Relaxed crystal structures

BaRhO3 (P63/mmc), relaxed in r2SCAN:
{"group": "P6_3/mmc", "cell": {"a": 5.762, "c": 4.97}, "sites": [["Ba", "2d", "1/3", "2/3", 0.75], ["Rh", "2a", 0, 0, 0], ["O", "6h", 0.1575, 0.315, 0.25]]}

RaRhO3 (P63/mmc), relaxed in r2SCAN:
{"group": "P6_3/mmc", "cell": {"a": 5.902, "c": 4.988}, "sites": [["Ra", "2d", "1/3", "2/3", 0.75], ["Rh", "2a", 0, 0, 0], ["O", "6h", 0.154, 0.308, 0.25]]}

SrRhO3 (Imma), relaxed in r2SCAN:
{"group": "Imma", "cell": {"a": 5.497, "b": 7.833, "c": 5.633}, "sites": [["Sr", "4e", 0, 0.25, 0.5062], ["Rh", "4a", 0, 0, 0], ["O", "4e", 0, 0.25, 0.0779], ["O", "8g", 0.25, -0.0448, 0.25]]}
